Relaxed point defects in Zn2GaPN4 (I-4)

Each is one defect in a periodic cell, named by the atoms that it adds and removes. Nearby atoms may have rearranged, and its site needn't be the most stable one. Unless it was free, the lattice is the bulk crystal's, which may come from another functional.

V in place of one P atom (Ga10N40P9VZn20, charge +1, atomic moments summing to 0.8 μB), loosely relaxed in r2SCAN:
80
Lattice="-4.4714 0 8.479 -8.9427 4.4714 0 -6.707 -6.707 -4.2395" pbc="T T T"
N -8.017 -5.707 -3.073
N -9.87 -3.23 -3.084
N -12.488 -1.264 -3.102
P -13.382 -2.272 -2.154
Zn -11.165 -4.488 -2.121
Zn -6.728 -4.468 -2.081
P -8.972 -2.214 -2.14
Zn -11.196 0.001 -2.122
N -12.406 -3.181 -1.174
N -8.023 -3.126 -1.205
N -14.352 -1.358 -1.238
N -9.959 -1.302 -1.173
N -9.924 -5.806 -1.146
N -5.461 -1.314 -1.099
N -12.424 1.33 -1.136
Ga -15.569 -2.232 -0.074
Ga -6.787 -2.242 -0.07
Zn -13.374 -0.055 -0.066
Zn -8.984 -4.428 -0.048
Ga -11.18 -2.238 -0.014
Zn -8.951 -0.015 -0.002
Zn -4.451 0.01 0.004
Ga -11.166 2.233 0.002
Ga -6.694 2.194 0.004
Zn -8.951 4.462 0.034
N -7.215 -5.009 0.683
N -6.193 -3.945 0.666
N -7.599 3.45 1.13
N -14.732 -3.457 1.151
N -10.263 -3.483 1.159
N -12.091 -0.986 1.154
N -7.62 -1.019 1.164
N -3.114 -0.965 1.152
N -10.259 0.989 1.164
N -5.783 0.964 1.163
P -11.17 -4.472 2.119
Zn -13.359 -2.264 2.133
Zn -8.997 -2.204 2.148
P -11.183 0.007 2.112
P -6.707 -0.021 2.11
P -2.209 0.014 2.128
Zn -8.922 2.218 2.117
Zn -18.049 -2.373 2.301
Zn -4.317 -2.091 2.279
V -15.649 0.026 2.405
N -10.166 -5.391 3.081
N -12.131 -3.575 3.1
N -16.65 -3.539 3.056
N -10.225 -0.889 3.106
N -5.713 -0.942 3.08
N -12.186 0.936 3.066
N -7.681 0.886 3.086
N -10.172 3.56 3.091
N -14.492 -1.062 3.237
N -7.868 -3.384 3.28
Ga -13.408 -4.455 4.248
Ga -8.945 -0.004 4.249
Zn -6.703 2.232 4.231
Ga -9.011 -4.455 4.339
Zn -15.656 -2.271 4.265
Zn -11.183 -2.229 4.269
Zn -6.717 -2.18 4.332
Ga -13.357 0.011 4.306
Ga -4.473 0.015 4.256
Zn -11.148 2.245 4.254
N -12.473 -1.231 5.436
N -14.334 1.249 5.418
N -5.385 1.248 5.407
N -9.85 1.257 5.4
N -12.519 3.201 5.387
N -9.903 -3.203 5.478
N -8.055 -1.212 5.46
P -8.934 2.253 6.343
P -8.959 -2.223 6.403
Zn -11.157 0.002 6.384
Zn -6.713 0.02 6.388
P -13.425 2.223 6.377
N -12.426 1.313 7.328
N -7.961 1.355 7.328
N -14.396 3.157 7.33

C in place of one N atom (CGa10N39P10Zn20, charge +1, atomic moments summing to 1.4 μB), loosely relaxed in r2SCAN:
80
Lattice="-4.4714 0 8.479 -8.9427 4.4714 0 -6.707 -6.707 -4.2395" pbc="T T T"
N -8.016 -5.713 -3.083
N -9.851 -3.235 -3.072
N -12.501 -1.247 -3.071
Zn -11.176 -4.481 -2.113
Zn -6.708 -4.468 -2.124
P -13.412 -2.239 -2.115
P -8.942 -2.236 -2.122
Zn -11.176 -0.005 -2.122
N -9.92 -5.791 -1.156
N -12.427 -3.156 -1.158
N -7.952 -3.15 -1.157
N -9.931 -1.323 -1.16
N -5.445 -1.288 -1.192
N -12.424 1.346 -1.167
N -14.4 -1.312 -1.149
Ga -6.697 -2.186 -0.06
Zn -8.941 -4.465 0.004
Ga -15.644 -2.245 0
Ga -11.178 -2.243 -0.007
Zn -13.368 0.007 -0.045
Zn -8.946 -0.002 -0.008
Zn -4.458 0.012 -0.013
Ga -6.707 2.234 0
Ga -11.166 2.252 -0.006
N -5.787 0.982 1.149
N -14.73 -3.484 1.154
N -10.263 -3.481 1.159
C -5.775 -3.471 1.19
N -16.562 -0.994 1.164
N -12.105 -0.985 1.152
N -7.618 -0.998 1.157
N -3.134 -0.972 1.153
N -10.268 0.989 1.152
N -7.62 3.487 1.162
P -11.177 -4.475 2.115
Zn -17.903 -2.256 2.133
Zn -13.412 -2.251 2.12
Zn -8.949 -2.242 2.119
Zn -4.419 -2.194 2.125
P -11.178 0.002 2.107
P -6.7 0.002 2.107
P -2.221 0.011 2.118
Zn -8.939 2.237 2.115
P -15.685 -0.062 2.198
N -10.185 -5.39 3.075
N -16.639 -3.56 3.075
N -12.161 -3.561 3.076
N -7.706 -3.566 3.107
N -14.668 -0.959 3.123
N -10.2 -0.908 3.075
N -5.712 -0.928 3.065
N -12.178 0.91 3.074
N -7.689 0.903 3.071
N -10.184 3.559 3.079
Ga -13.408 -4.472 4.237
Zn -11.182 -2.236 4.232
Zn -6.701 -2.234 4.243
Ga -8.944 0.006 4.229
Ga -4.459 0 4.237
Zn -11.176 2.243 4.232
Zn -6.707 2.23 4.235
Ga -8.965 -4.48 4.26
Zn -15.664 -2.275 4.274
Ga -13.42 -0.01 4.255
N -9.858 -3.213 5.396
N -12.495 -1.251 5.398
N -8.021 -1.241 5.378
N -14.332 1.245 5.4
N -5.38 1.247 5.387
N -9.855 1.256 5.384
N -12.501 3.214 5.389
P -8.94 -2.215 6.336
Zn -11.183 0.019 6.338
Zn -6.703 0.006 6.35
P -13.415 2.235 6.357
P -8.939 2.237 6.352
N -12.428 1.321 7.321
N -7.948 1.327 7.312
N -14.398 3.155 7.313
Zn -13.412 4.47 8.476

C in place of one N atom (CGa10N39P10Zn20, charge +3), loosely relaxed in r2SCAN:
80
Lattice="-4.4714 0 8.479 -8.9427 4.4714 0 -6.707 -6.707 -4.2395" pbc="T T T"
N -8.015 -5.7 -3.081
N -9.859 -3.241 -3.076
N -12.497 -1.262 -3.073
Zn -11.185 -4.489 -2.113
Zn -6.717 -4.457 -2.142
P -13.402 -2.268 -2.138
P -8.963 -2.226 -2.139
Zn -11.183 -0.014 -2.113
N -12.428 -3.171 -1.156
N -7.978 -3.151 -1.195
N -14.392 -1.329 -1.208
N -9.943 -1.325 -1.159
N -5.44 -1.289 -1.161
N -9.917 -5.809 -1.136
N -12.434 1.349 -1.145
Zn -9.036 -4.403 -0.098
Ga -15.585 -2.302 -0.11
Ga -6.737 -2.172 -0.136
Zn -13.328 -0.044 -0.129
Ga -11.186 -2.241 -0.008
Zn -8.949 -0.027 0.004
Zn -4.448 0.024 -0.017
Ga -11.164 2.247 -0.001
Ga -6.708 2.193 0.024
Zn -8.961 4.458 0.026
N -7.137 -4.99 0.913
C -6.231 -3.938 0.871
N -3.116 -0.949 1.138
N -10.242 -3.484 1.168
N -14.75 -3.425 1.171
N -7.593 -1.053 1.165
N -12.133 -0.981 1.156
N -10.275 0.982 1.154
N -5.776 0.958 1.162
N -7.62 3.46 1.15
P -11.174 -4.475 2.118
Zn -13.389 -2.253 2.132
Zn -8.966 -2.222 2.131
P -11.191 0.005 2.11
P -6.689 -0.027 2.115
P -2.21 0.023 2.112
Zn -8.93 2.195 2.105
Zn -18.1 -2.427 2.317
Zn -4.274 -2.064 2.284
P -15.615 0.026 2.463
N -10.16 -5.393 3.071
N -12.142 -3.563 3.085
N -16.659 -3.534 3.072
N -5.705 -0.962 3.075
N -10.217 -0.903 3.08
N -12.207 0.918 3.065
N -7.679 0.876 3.076
N -10.193 3.553 3.084
N -7.739 -3.543 3.212
N -14.632 -0.961 3.219
Ga -13.409 -4.461 4.233
Zn -11.179 -2.228 4.241
Ga -8.952 0.003 4.233
Zn -6.716 2.226 4.235
Ga -9 -4.49 4.327
Zn -15.675 -2.302 4.31
Zn -6.695 -2.182 4.326
Ga -13.366 0.016 4.323
Ga -4.481 0.006 4.263
Zn -11.17 2.235 4.253
N -9.874 -3.203 5.421
N -12.481 -1.249 5.417
N -8.04 -1.224 5.408
N -14.352 1.231 5.429
N -9.852 1.268 5.386
N -5.386 1.254 5.4
N -12.537 3.179 5.381
P -8.944 -2.215 6.353
Zn -11.168 0.031 6.354
Zn -6.718 0.02 6.375
P -13.44 2.214 6.382
P -8.952 2.255 6.35
N -12.434 1.309 7.336
N -7.961 1.36 7.311
N -14.405 3.159 7.325

C in place of one N atom (CGa10N39P10Zn20, atomic moments summing to 0.7 μB), loosely relaxed in r2SCAN:
80
Lattice="-4.4714 0 8.479 -8.9427 4.4714 0 -6.707 -6.707 -4.2395" pbc="T T T"
N -8.016 -5.715 -3.082
N -9.862 -3.234 -3.085
N -12.508 -1.252 -3.07
Zn -11.175 -4.479 -2.117
Zn -6.705 -4.465 -2.111
P -13.414 -2.236 -2.108
P -8.951 -2.24 -2.129
Zn -11.177 -0.001 -2.131
N -9.923 -5.799 -1.163
N -12.424 -3.154 -1.154
N -7.967 -3.148 -1.169
N -9.936 -1.322 -1.168
N -5.46 -1.302 -1.186
N -12.411 1.332 -1.177
N -14.396 -1.313 -1.14
Zn -8.934 -4.472 -0.002
Ga -15.645 -2.243 0.005
Ga -11.17 -2.243 -0.002
Ga -6.719 -2.219 -0.018
Zn -13.372 0.023 0.011
Zn -8.949 0.003 -0.012
Zn -4.469 -0.007 -0.012
Ga -11.168 2.236 -0.009
Ga -6.707 2.232 0.002
Zn -8.939 4.466 0
C -5.797 -3.479 1.141
N -7.635 -0.968 1.149
N -3.13 -0.98 1.147
N -14.73 -3.487 1.16
N -10.257 -3.491 1.158
N -16.573 -1.007 1.162
N -12.074 -0.999 1.162
N -10.262 0.987 1.159
N -5.787 0.984 1.152
N -7.62 3.483 1.168
P -11.174 -4.479 2.115
Zn -17.896 -2.254 2.129
Zn -13.415 -2.235 2.123
Zn -8.929 -2.245 2.116
Zn -4.419 -2.245 2.085
P -11.165 -0.01 2.12
P -6.706 -0.002 2.107
P -2.222 0.003 2.114
Zn -8.936 2.228 2.122
P -15.682 -0.037 2.164
N -10.189 -5.394 3.08
N -16.641 -3.567 3.077
N -12.161 -3.564 3.075
N -7.713 -3.57 3.112
N -14.681 -0.95 3.12
N -10.179 -0.919 3.082
N -5.709 -0.941 3.052
N -12.157 0.899 3.085
N -7.68 0.907 3.085
N -10.183 3.556 3.079
Ga -13.41 -4.473 4.236
Zn -11.178 -2.237 4.234
Zn -6.702 -2.24 4.24
Ga -13.419 -0.011 4.237
Ga -8.936 -0.001 4.237
Ga -4.465 -0.008 4.226
Zn -11.172 2.234 4.233
Zn -6.701 2.232 4.241
Ga -8.959 -4.48 4.259
Zn -15.669 -2.257 4.257
N -9.859 -3.219 5.401
N -12.503 -1.256 5.392
N -8.02 -1.247 5.386
N -14.321 1.247 5.392
N -5.377 1.24 5.389
N -9.85 1.251 5.389
N -12.498 3.218 5.387
Zn -11.182 0.001 6.344
P -8.94 -2.225 6.352
Zn -6.702 -0.003 6.353
P -13.409 2.233 6.352
P -8.938 2.231 6.357
N -12.424 1.321 7.317
N -7.949 1.319 7.318
N -14.393 3.149 7.314

C in place of one N atom (CGa10N39P10Zn20, charge +2, atomic moments summing to 0.7 μB), loosely relaxed in r2SCAN:
80
Lattice="-4.4714 0 8.479 -8.9427 4.4714 0 -6.707 -6.707 -4.2395" pbc="T T T"
N -8.015 -5.702 -3.077
N -9.864 -3.237 -3.083
N -12.497 -1.264 -3.078
Zn -11.177 -4.486 -2.11
Zn -6.712 -4.456 -2.126
P -13.402 -2.264 -2.134
P -8.962 -2.23 -2.138
Zn -11.19 -0.012 -2.111
N -12.423 -3.17 -1.158
N -7.985 -3.146 -1.199
N -14.383 -1.333 -1.208
N -9.944 -1.321 -1.164
N -5.452 -1.297 -1.155
N -9.916 -5.799 -1.135
N -12.427 1.339 -1.149
Ga -15.59 -2.248 -0.064
Ga -6.738 -2.211 -0.094
Zn -13.366 -0.024 -0.08
Zn -8.98 -4.424 -0.048
Ga -11.18 -2.242 -0.008
Zn -8.949 -0.021 0.003
Zn -4.455 0.013 -0.014
Ga -11.168 2.241 -0.001
Ga -6.707 2.195 0.019
Zn -8.958 4.459 0.028
N -7.202 -5.025 0.903
C -6.182 -3.907 0.866
N -3.115 -0.953 1.145
N -7.616 3.46 1.148
N -10.246 -3.484 1.167
N -14.744 -3.44 1.166
N -12.113 -0.986 1.153
N -7.608 -1.03 1.161
N -10.27 0.988 1.161
N -5.779 0.962 1.162
P -11.173 -4.471 2.115
Zn -13.394 -2.243 2.127
Zn -8.955 -2.23 2.131
P -11.187 0 2.109
P -6.7 -0.023 2.111
P -2.21 0.023 2.123
Zn -8.929 2.213 2.118
Zn -18.09 -2.415 2.302
Zn -4.294 -2.083 2.266
P -15.627 0.014 2.405
N -10.163 -5.393 3.072
N -12.147 -3.565 3.085
N -16.66 -3.536 3.064
N -5.709 -0.957 3.071
N -10.211 -0.904 3.083
N -12.204 0.917 3.062
N -7.679 0.883 3.083
N -10.181 3.568 3.096
N -7.729 -3.548 3.201
N -14.646 -0.96 3.203
Ga -13.41 -4.463 4.237
Zn -11.179 -2.23 4.242
Ga -8.95 0 4.236
Zn -11.163 2.236 4.245
Zn -6.714 2.232 4.236
Ga -8.989 -4.486 4.318
Zn -15.674 -2.294 4.297
Zn -6.701 -2.193 4.315
Ga -13.381 0.01 4.304
Ga -4.48 0.011 4.254
N -9.869 -3.204 5.421
N -12.491 -1.249 5.406
N -8.039 -1.227 5.413
N -14.348 1.234 5.421
N -9.854 1.264 5.387
N -5.386 1.251 5.402
N -12.535 3.184 5.375
P -8.948 2.253 6.345
P -8.946 -2.218 6.366
Zn -11.172 0.011 6.357
Zn -6.718 0.018 6.376
P -13.436 2.214 6.374
N -12.432 1.31 7.328
N -7.965 1.355 7.317
N -14.402 3.156 7.324

C in place of one N atom (CGa20N79P20Zn40, charge -1), loosely relaxed in r2SCAN:
160
Lattice="8.9427 4.4714 -8.479 -4.4714 8.9427 -8.479 8.9427 4.4714 8.479" pbc="T T T"
N 3.229 12.506 -13.875
Zn 2.241 11.185 -12.722
Zn 6.705 11.185 -12.712
N 3.557 10.192 -11.56
N 8.03 10.191 -11.559
N 5.384 12.168 -11.557
N 8.052 14.65 -11.556
Zn 2.235 8.938 -10.602
Zn 6.709 8.945 -10.597
P -0.002 11.176 -10.6
P 4.471 11.181 -10.598
P 8.944 11.18 -10.598
Zn 6.699 13.439 -10.593
P 8.954 15.64 -10.591
N 3.487 7.625 -9.636
N 7.958 7.624 -9.637
N 0.987 10.262 -9.638
N 5.462 10.266 -9.639
N 3.481 12.081 -9.63
N 7.958 12.095 -9.639
N 9.954 14.724 -9.636
Zn 8.945 4.472 -8.475
Ga 6.712 6.709 -8.475
Zn 0.004 8.938 -8.476
Zn 4.47 8.947 -8.486
Zn 8.945 8.948 -8.475
Ga 2.235 11.173 -8.476
Ga 6.706 11.186 -8.484
Zn 8.945 13.421 -8.48
Ga 11.185 15.647 -8.475
N 3.151 5.461 -7.319
N 7.628 5.464 -7.317
N -3.146 7.946 -7.328
N 1.327 7.955 -7.317
N 5.784 7.959 -7.332
N 10.269 7.961 -7.327
N -1.32 9.925 -7.326
N 3.151 9.93 -7.318
N 7.615 9.936 -7.331
N 5.793 12.422 -7.314
N 10.271 12.436 -7.324
N 7.621 14.401 -7.319
N 12.102 14.403 -7.315
P 6.713 4.474 -6.358
Zn 0.002 6.702 -6.365
Zn 4.476 6.71 -6.361
P -2.233 8.935 -6.364
P 2.239 8.942 -6.356
P 6.7 8.948 -6.367
P 11.184 8.954 -6.366
Zn 4.47 11.182 -6.355
Zn 8.943 11.177 -6.365
P 6.709 13.414 -6.36
P 11.183 13.417 -6.357
Zn 13.419 15.657 -6.354
Zn 8.955 6.723 -6.331
N 1.248 5.384 -5.398
N 5.723 5.389 -5.4
N 10.197 5.368 -5.413
N -1.242 8.021 -5.402
N 3.227 8.029 -5.394
N 7.681 8.044 -5.417
N 12.184 8.036 -5.428
N 1.25 9.855 -5.398
N 5.711 9.861 -5.402
N 10.191 9.879 -5.43
N 3.221 12.498 -5.392
N 7.697 12.501 -5.4
N 12.165 12.501 -5.392
N 10.193 14.333 -5.399
N 14.664 14.331 -5.392
Ga 0 4.472 -4.24
Ga 4.478 4.474 -4.244
Ga 8.946 4.494 -4.228
Zn 2.238 6.704 -4.242
Zn 6.735 6.71 -4.238
Zn 11.167 6.724 -4.232
Ga 0 8.941 -4.239
Ga 4.479 8.941 -4.235
Ga 8.966 8.928 -4.227
Ga 13.397 8.935 -4.232
Zn 2.232 11.177 -4.237
Zn 6.707 11.179 -4.239
Zn 11.173 11.164 -4.237
Ga 8.945 13.411 -4.243
Ga 13.414 13.415 -4.237
N 0.917 3.225 -3.082
N 5.383 3.22 -3.082
N 3.56 5.718 -3.085
N 8.002 5.692 -3.056
N 0.918 7.687 -3.084
N 5.391 7.691 -3.081
C 9.905 7.708 -3.1
N 14.333 7.694 -3.078
N 3.56 10.191 -3.082
N 8.018 10.219 -3.084
N 12.509 10.199 -3.073
N 5.381 12.17 -3.083
N 9.859 12.173 -3.082
N 14.334 12.172 -3.078
N 8.028 14.662 -3.085
Zn 11.16 8.919 -2.156
P 0.002 2.239 -2.119
Zn 2.239 4.474 -2.118
Zn 6.705 4.466 -2.115
P 4.475 6.706 -2.121
P 8.956 6.712 -2.121
Zn 2.24 8.937 -2.124
Zn 6.74 8.932 -2.12
Zn 15.65 8.941 -2.12
P 4.474 11.178 -2.119
P 8.936 11.188 -2.118
P 13.419 11.181 -2.116
Zn 6.702 13.415 -2.12
N 0.987 1.324 -1.158
N 3.482 3.146 -1.159
N 0.991 5.795 -1.158
N 5.449 5.787 -1.154
N 3.487 7.624 -1.163
N 5.463 10.262 -1.164
N 14.409 10.266 -1.156
N 3.487 12.092 -1.156
N 7.947 12.111 -1.157
N 9.912 5.762 -1.12
N 7.935 7.601 -1.129
N 12.461 7.605 -1.133
N 9.92 10.294 -1.142
Ga 2.234 2.236 0.005
Zn 4.471 4.465 0.002
Zn 8.931 4.467 0.012
Ga 2.24 6.713 -0.001
Ga 6.699 6.701 0.006
Ga 11.174 6.704 -0.016
Zn 4.478 8.943 -0.003
Zn 8.947 8.934 -0.025
Zn 13.417 8.942 0.002
Ga 6.712 11.176 -0.007
Ga 11.178 11.178 -0.005
N 3.158 5.466 1.142
N 5.795 3.479 1.16
N 7.611 5.455 1.171
N 5.786 7.954 1.17
N 10.269 7.955 1.157
N 14.745 7.955 1.16
N 7.621 9.926 1.156
Zn 4.466 2.232 2.121
P 6.701 4.469 2.128
Zn 4.465 6.704 2.125
Zn 8.942 6.708 2.111
Zn 13.414 6.708 2.112
P 6.706 8.945 2.121
P 11.178 8.942 2.116
N 5.714 5.381 3.091
N 10.189 5.386 3.08
N 7.695 8.028 3.082
N 12.17 8.03 3.079
Ga 8.941 4.473 4.239
Zn 6.705 6.706 4.24
Zn 11.18 6.708 4.233
N 8.03 5.723 5.398

Cu in place of one Zn atom (CuGa10N40P10Zn19, charge +1, atomic moments summing to 1.7 μB), loosely relaxed in r2SCAN:
80
Lattice="-4.4714 0 8.479 -8.9427 4.4714 0 -6.707 -6.707 -4.2395" pbc="T T T"
Cu -15.65 -2.24 -4.191
N -8.039 -5.715 -3.111
N -9.863 -3.22 -3.084
N -12.507 -1.255 -3.082
Zn -11.178 -4.472 -2.126
Zn -6.703 -4.472 -2.128
P -13.411 -2.233 -2.111
P -8.944 -2.238 -2.129
Zn -11.175 -0.004 -2.113
N -9.925 -5.79 -1.168
N -12.428 -3.155 -1.159
N -7.955 -3.16 -1.168
N -14.407 -1.32 -1.162
N -9.931 -1.332 -1.157
N -5.456 -1.325 -1.16
N -12.415 1.325 -1.159
Zn -8.942 -4.473 -0.001
Ga -15.652 -2.236 0.004
Ga -11.177 -2.24 0.004
Ga -6.709 -2.239 -0.006
Zn -13.412 0.002 0.001
Zn -8.94 -0.006 -0.003
Zn -4.474 0 -0.007
Ga -11.172 2.231 0.008
Ga -6.687 2.217 -0.01
N -3.141 -0.982 1.149
N -7.607 3.478 1.134
N -14.734 -3.483 1.156
N -10.261 -3.5 1.171
N -5.801 -3.49 1.155
N -16.577 -0.993 1.166
N -12.09 -0.99 1.157
N -7.619 -0.992 1.154
N -10.259 0.985 1.157
N -5.785 0.981 1.156
P -11.206 -4.467 2.112
Zn -17.887 -2.246 2.129
Zn -13.42 -2.229 2.116
Zn -8.945 -2.23 2.124
Zn -4.477 -2.238 2.111
P -15.655 -0.003 2.12
P -11.178 -0.001 2.119
P -6.704 -0.003 2.11
P -2.237 -0.005 2.12
Zn -8.945 2.233 2.108
N -10.221 -5.4 3.094
N -16.635 -3.557 3.078
N -12.173 -3.555 3.081
N -7.706 -3.563 3.083
N -14.668 -0.909 3.087
N -10.191 -0.913 3.083
N -5.719 -0.918 3.077
N -12.17 0.918 3.073
N -7.693 0.917 3.069
N -10.183 3.559 3.072
Ga -13.433 -4.454 4.227
Zn -15.65 -2.237 4.239
Zn -11.181 -2.228 4.237
Zn -6.71 -2.236 4.233
Ga -13.416 0.005 4.238
Ga -8.94 0.002 4.235
Ga -4.466 -0.004 4.232
Zn -11.17 2.232 4.228
Zn -6.713 2.232 4.236
Ga -8.945 -4.468 4.251
N -9.854 -3.218 5.398
N -12.504 -1.244 5.397
N -8.017 -1.244 5.4
N -9.855 1.249 5.393
N -5.39 1.239 5.393
N -14.331 1.262 5.413
N -12.488 3.225 5.393
Zn -11.171 -0.005 6.349
P -8.938 -2.231 6.359
Zn -6.707 0.007 6.364
P -13.384 2.23 6.352
P -8.942 2.236 6.353
N -12.419 1.316 7.321
N -7.956 1.32 7.316
N -14.367 3.167 7.332

Cu in place of one Zn atom (CuGa10N40P10Zn19, charge +3, atomic moments summing to 1.7 μB), relaxed in r2SCAN:
80
Lattice="-4.4714 0 8.479 -8.9427 4.4714 0 -6.707 -6.707 -4.2395" pbc="T T T"
N -8.005 -5.746 -3.101
N -9.845 -3.234 -3.085
N -12.503 -1.252 -3.082
Zn -11.177 -4.47 -2.135
Zn -6.689 -4.462 -2.116
P -13.41 -2.212 -2.103
P -8.937 -2.243 -2.123
Zn -11.172 0 -2.109
N -9.913 -5.784 -1.186
N -12.436 -3.161 -1.174
N -7.947 -3.168 -1.168
N -14.407 -1.315 -1.153
N -9.932 -1.338 -1.162
N -5.456 -1.321 -1.16
N -12.42 1.324 -1.161
Zn -8.936 -4.474 -0.002
Ga -15.651 -2.24 0.011
Ga -11.176 -2.243 -0.001
Ga -6.708 -2.239 -0.003
Zn -13.409 0.006 0.009
Zn -8.948 -0.01 -0.008
Zn -4.478 0.004 -0.002
Ga -11.181 2.228 0.008
Ga -6.699 2.231 -0.017
Cu -8.937 4.469 0
N -3.146 -0.987 1.149
N -14.731 -3.485 1.167
N -10.254 -3.5 1.168
N -5.799 -3.492 1.158
N -16.579 -0.995 1.168
N -12.095 -0.998 1.16
N -7.621 -0.985 1.158
N -10.262 0.982 1.153
N -5.8 0.991 1.157
N -7.64 3.506 1.151
P -11.199 -4.47 2.1
Zn -17.878 -2.253 2.123
Zn -13.418 -2.231 2.121
Zn -8.948 -2.227 2.126
Zn -4.478 -2.241 2.116
P -15.655 -0.003 2.117
P -11.18 -0.002 2.115
P -6.711 0.003 2.12
P -2.237 -0.029 2.125
Zn -8.963 2.224 2.122
N -10.214 -5.405 3.093
N -16.635 -3.551 3.084
N -12.158 -3.562 3.077
N -7.704 -3.559 3.076
N -14.672 -0.912 3.086
N -10.192 -0.913 3.079
N -5.717 -0.914 3.07
N -12.171 0.913 3.073
N -7.7 0.928 3.073
N -10.187 3.548 3.083
Ga -13.416 -4.469 4.22
Zn -15.642 -2.242 4.247
Zn -11.176 -2.228 4.237
Zn -6.708 -2.231 4.23
Ga -13.417 0.005 4.24
Ga -8.945 0.004 4.238
Ga -4.465 -0.002 4.224
Zn -11.177 2.22 4.24
Zn -6.715 2.234 4.238
Ga -8.937 -4.463 4.253
N -9.853 -3.216 5.396
N -12.501 -1.246 5.4
N -8.015 -1.244 5.399
N -9.857 1.249 5.406
N -5.386 1.242 5.385
N -14.337 1.265 5.412
N -12.489 3.232 5.389
Zn -6.721 0.017 6.35
P -13.389 2.237 6.339
P -8.936 -2.229 6.357
Zn -11.176 -0.002 6.355
P -8.942 2.235 6.365
N -12.432 1.326 7.321
N -7.954 1.316 7.322
N -14.379 3.176 7.326

Cu in place of one Zn atom (CuGa20N80P20Zn39, charge -1), relaxed in r2SCAN:
160
Lattice="8.9427 4.4714 -8.479 -4.4714 8.9427 -8.479 8.9427 4.4714 8.479" pbc="T T T"
N 3.213 12.492 -13.879
Zn 2.235 11.182 -12.721
Zn 6.705 11.188 -12.717
N 3.554 10.191 -11.558
N 8.029 10.194 -11.557
N 5.373 12.172 -11.569
N 8.03 14.668 -11.569
Zn 2.234 8.942 -10.599
Zn 6.71 8.941 -10.592
P 4.471 11.185 -10.604
P 8.945 11.179 -10.593
Zn 6.699 13.418 -10.618
N 3.482 7.623 -9.639
N 7.954 7.622 -9.642
N 0.989 10.264 -9.639
N 5.458 10.269 -9.641
N 3.48 12.094 -9.639
N 7.951 12.1 -9.643
N 9.93 14.736 -9.639
Ga 2.24 6.706 -8.481
Zn -0.001 8.944 -8.477
Zn 4.473 8.945 -8.483
Ga 2.232 11.182 -8.481
Ga 6.706 11.183 -8.483
Zn 8.944 13.416 -8.48
Ga 11.176 15.654 -8.476
Zn 8.947 4.5 -8.437
Ga 6.731 6.713 -8.445
Zn 8.934 8.917 -8.44
N 7.584 5.425 -7.333
N 3.148 5.456 -7.32
N -3.14 7.945 -7.32
N 1.328 7.955 -7.325
N 5.781 7.967 -7.32
N 10.3 7.995 -7.334
N -1.31 9.923 -7.318
N 3.146 9.934 -7.325
N 7.61 9.945 -7.32
N 5.789 12.433 -7.325
N 10.265 12.43 -7.32
N 7.618 14.4 -7.321
N 12.093 14.401 -7.32
P 6.695 4.465 -6.367
Zn 0.011 6.702 -6.363
Zn 4.477 6.71 -6.36
Cu 8.947 6.709 -6.368
P -2.225 8.934 -6.351
P 2.236 8.945 -6.361
P 6.695 8.956 -6.351
P 11.189 8.954 -6.367
Zn 4.463 11.189 -6.363
Zn 8.944 11.172 -6.359
P 6.703 13.414 -6.36
P 11.179 13.416 -6.357
Zn 8.935 15.642 -6.355
Zn 13.415 15.661 -6.358
N 1.25 5.383 -5.396
N 5.706 5.379 -5.399
N 10.23 5.351 -5.385
N -1.221 8.004 -5.406
N 3.221 8.03 -5.398
N 12.178 8.039 -5.399
N 7.655 8.068 -5.385
N 1.25 9.859 -5.398
N 5.69 9.884 -5.405
N 10.2 9.868 -5.4
N 3.22 12.506 -5.399
N 7.69 12.501 -5.399
N 12.167 12.506 -5.393
N 10.188 14.325 -5.394
N 14.665 14.328 -5.398
Ga 8.938 4.5 -4.277
Zn 6.733 6.706 -4.276
Zn 11.153 6.713 -4.274
Ga 8.945 8.919 -4.276
Ga 0.001 4.473 -4.234
Ga 4.468 4.473 -4.24
Zn 2.237 6.708 -4.239
Ga -0.003 8.94 -4.243
Ga 4.471 8.948 -4.241
Ga 13.416 8.946 -4.24
Zn 2.235 11.182 -4.24
Zn 6.706 11.171 -4.237
Zn 11.178 11.177 -4.241
Ga 8.94 13.41 -4.241
Ga 13.414 13.42 -4.237
N 0.915 3.224 -3.082
N 5.382 3.223 -3.081
N 3.552 5.717 -3.077
N 8.029 5.721 -3.079
N 0.915 7.694 -3.08
N 5.383 7.691 -3.09
N 9.856 7.698 -3.077
N 14.332 7.701 -3.077
N 3.554 10.194 -3.078
N 8.039 10.189 -3.089
N 12.503 10.194 -3.08
N 5.383 12.166 -3.078
N 9.858 12.168 -3.081
N 14.327 12.17 -3.08
N 8.03 14.66 -3.081
P 0 2.237 -2.117
P 4.467 2.238 -2.116
Zn 2.23 4.467 -2.101
Zn 6.71 4.476 -2.13
P 4.471 6.711 -2.126
P 8.942 6.709 -2.123
P 13.413 6.707 -2.125
Zn 2.234 8.942 -2.119
Zn 6.711 8.941 -2.141
Zn 11.177 8.943 -2.127
Zn 15.656 8.95 -2.102
P 4.467 11.182 -2.113
P 8.941 11.177 -2.125
P 13.418 11.178 -2.115
Zn 6.7 13.419 -2.114
N 0.987 1.323 -1.161
N 3.48 3.141 -1.152
N 5.457 5.794 -1.164
N 9.932 5.794 -1.159
N 3.482 7.623 -1.16
N 7.952 7.624 -1.16
N 12.427 7.622 -1.161
N 5.463 10.262 -1.164
N 9.933 10.267 -1.16
N 14.405 10.275 -1.151
N 7.956 12.093 -1.161
N 0.981 5.793 -1.149
N 3.488 12.095 -1.148
Ga 2.211 2.235 0.034
Zn 4.463 4.473 -0.002
Zn 8.942 4.475 -0.007
Ga 2.237 6.704 0.002
Ga 6.704 6.708 -0.008
Ga 11.179 6.707 -0.004
Zn 4.471 8.945 -0.005
Zn 8.944 8.942 -0.009
Zn 13.422 8.945 0.002
Ga 6.708 11.179 -0.003
N 5.794 3.489 1.158
N 3.175 5.487 1.167
N 7.62 5.463 1.154
N 14.71 7.93 1.167
N 5.797 7.959 1.156
N 10.264 7.954 1.156
N 7.626 9.927 1.155
Zn 4.465 2.238 2.12
P 6.706 4.478 2.119
Zn 4.478 6.719 2.124
Zn 8.941 6.707 2.12
P 6.711 8.945 2.119
P 11.178 8.94 2.12
N 5.724 5.392 3.083
N 10.187 5.385 3.082
N 7.697 8.03 3.082
N 12.16 8.025 3.084
Ga 8.94 4.47 4.243
Zn 6.709 6.71 4.246
Zn 11.176 6.703 4.243
N 8.028 5.72 5.397
